Relaxed point defects in SrNaGaO3 (Cc)

Each is one defect in a periodic cell, named by the atoms that it adds and removes. Nearby atoms may have rearranged, and its site needn't be the most stable one. Unless it was free, the lattice is the bulk crystal's, which may come from another functional.

One interstitial H atom (Ga12HNa12O36Sr12, charge +1), loosely relaxed in r2SCAN:
73
Lattice="-0.0239 0 -10.3892 5.5997 9.6035 0.0521 5.5997 -9.6035 0.0521" pbc="T T T"
O 3.951 -5.162 -10.318
O 1.432 -1.91 -10.323
O 7.235 1.295 -10.269
Sr 1.927 1.938 -10.311
Na 3.802 5.363 -10.271
Na 3.768 -1.164 -10.224
Sr 7.289 -1.205 -10.209
Sr 7.309 5.234 -10.228
Ga 5.537 -4.273 -10.114
Ga 5.554 2.134 -10.064
Ga 5.399 8.605 -10.088
O 5.677 -3.809 -8.297
O 5.561 2.536 -8.215
O 5.283 9.054 -8.234
Na 3.772 -4.973 -7.934
O 3.905 -1.327 -7.879
O 4.04 5.22 -7.906
O 1.65 1.86 -7.779
Sr 1.653 -1.954 -7.658
O 7.054 -1.137 -7.685
Na 3.928 0.949 -7.676
O 7.136 5.183 -7.71
Sr 7.466 -5.258 -7.643
Na 9.319 -2.148 -7.592
Sr 7.507 1.267 -7.609
Ga 5.477 -2.147 -7.49
O 9.804 2.302 -7.484
Ga 5.514 4.254 -7.474
Ga 5.63 -8.555 -7.4
H 4.321 -6.618 -6.782
O 5.469 -2.615 -5.663
O 5.599 -8.951 -5.581
O 4.168 -5.426 -5.627
O 5.56 3.87 -5.624
O 9.566 -1.969 -5.258
O 4.148 1.107 -5.343
O 7.211 -5.192 -5.134
O 1.493 -2.01 -5.132
Na 3.796 -1.122 -5.066
O 7.253 1.304 -5.107
Sr 1.972 1.957 -5.052
Sr 7.552 5.126 -5.055
Ga 5.537 -4.355 -4.992
Sr 7.35 -1.194 -5.042
Na 3.884 5.377 -5.025
Ga 5.573 2.14 -4.903
Ga 5.474 8.527 -4.854
Na 9.488 2.031 -4.782
O 5.423 -3.96 -3.142
O 5.512 2.495 -3.05
O 5.432 8.946 -3.011
O 3.958 -1.269 -2.739
O 4.038 5.216 -2.679
O 7.077 -1.285 -2.553
O 1.602 1.891 -2.569
Sr 7.427 -5.212 -2.472
Sr 1.755 -2.031 -2.492
O 9.645 2.068 -2.514
O 7.17 5.087 -2.527
Ga 5.455 -2.229 -2.378
Na 9.359 -2.147 -2.367
Na 3.901 0.964 -2.417
Sr 7.435 1.178 -2.409
Ga 5.535 -8.548 -2.269
Na 3.809 -5.314 -2.268
Ga 5.509 4.212 -2.317
O 5.477 -2.608 -0.535
O 5.485 3.825 -0.459
O 5.528 -8.887 -0.41
O 4.155 1.069 -0.054
O 7.154 -5.225 0.024
O 9.538 -1.968 -0.026
Na 9.459 2.205 0.055

One interstitial H atom (Ga12HNa12O36Sr12, charge -1), relaxed in r2SCAN:
73
Lattice="-0.0239 0 -10.3892 5.5997 9.6035 0.0521 5.5997 -9.6035 0.0521" pbc="T T T"
O 7.13 -5.207 -10.306
O 1.562 -1.872 -10.322
Sr 1.857 1.909 -10.318
Na 9.417 2.175 -10.27
Sr 7.464 -1.199 -10.212
Na 3.875 -1.049 -10.223
Na 3.799 5.316 -10.198
Sr 7.43 5.252 -10.178
Ga 5.509 -4.271 -10.096
Ga 5.531 2.156 -10.121
Ga 5.488 8.603 -10.023
O 5.53 2.537 -8.267
O 5.5 -3.912 -8.241
O 5.455 9.022 -8.203
O 9.525 1.93 -8.03
O 4.076 -1.2 -7.892
O 1.739 1.688 -7.909
O 3.965 5.153 -7.874
Sr 1.814 -1.846 -7.658
O 7.173 -1.307 -7.714
O 7.097 5.225 -7.691
Sr 7.356 -5.353 -7.607
Na 9.452 -2.184 -7.589
Na 3.902 1.027 -7.602
Sr 7.414 1.157 -7.634
Ga 5.513 -8.362 -7.453
Na 3.91 -5.447 -7.507
Ga 5.533 -2.205 -7.495
Ga 5.493 4.249 -7.506
H 5.633 -6.68 -6.537
O 5.506 3.832 -5.662
O 5.473 -8.987 -5.629
O 5.526 -2.565 -5.641
O 9.667 -2.101 -5.245
O 4.032 1.175 -5.234
O 3.927 -5.103 -5.11
O 1.59 -1.895 -5.136
O 7.159 1.219 -5.117
Sr 1.778 2.001 -5.133
O 7.212 -5.077 -5.025
Sr 7.473 -1.269 -5.036
Na 3.864 -1.081 -5.013
Na 9.513 2.222 -4.984
Na 3.817 5.293 -5.039
Sr 7.346 5.267 -5.027
Ga 5.524 -4.269 -4.859
Ga 5.532 2.141 -4.889
Ga 5.506 8.535 -4.898
O 5.557 -3.867 -3.003
O 5.569 2.559 -3.043
O 5.458 8.905 -3.041
O 4.064 -1.205 -2.672
O 9.647 2.037 -2.656
O 4.028 5.186 -2.676
O 1.572 1.873 -2.624
Na 3.804 -5.302 -2.514
O 7.197 -1.275 -2.515
Na 3.876 1.047 -2.521
Sr 7.462 1.182 -2.463
O 7.136 5.215 -2.496
Sr 7.437 -5.251 -2.431
Na 9.451 -2.194 -2.351
Sr 1.833 -1.94 -2.449
Ga 5.507 -8.577 -2.33
Ga 5.553 -2.164 -2.27
Ga 5.535 4.264 -2.274
O 5.502 -8.945 -0.488
O 5.575 -2.538 -0.417
O 5.55 3.889 -0.427
O 4.029 -5.172 -0.169
O 4.104 1.175 -0.196
O 9.676 -2.047 -0.005
O 7.178 1.247 0.034
